Relaxed surfaces of TiHf2Te2 (I4/mmm)

Miller indices refer to the conventional cell with roughly a = 3.7 Å, c = 18.1 Å. A slab's termination, or an adsorbate's site, needn't be the most stable one. Unless it was free, the lattice is the bulk crystal's, which may come from another functional.

A (001) slab (8 Hf, 8 Te and 4 Ti atoms), relaxed in r2SCAN+D4:
20
Lattice="5.2077 0 0 0 5.207 0 0 0 29.8736" pbc="T T F"
Te 0 0 7.494
Te 2.604 2.604 7.494
Hf 2.604 0 8.851
Hf 0 2.604 8.851
Ti 0 0 10.411
Ti 2.604 2.604 10.411
Hf 2.604 0 11.985
Hf 0 2.604 11.985
Te 0 0 13.331
Te 2.604 2.604 13.331
Te 2.604 0 16.543
Te 0 2.604 16.543
Hf 0 0 17.889
Hf 2.604 2.604 17.889
Ti 2.604 0 19.463
Ti 0 2.604 19.463
Hf 0 0 21.023
Hf 2.604 2.604 21.023
Te 2.604 0 22.379
Te 0 2.604 22.379
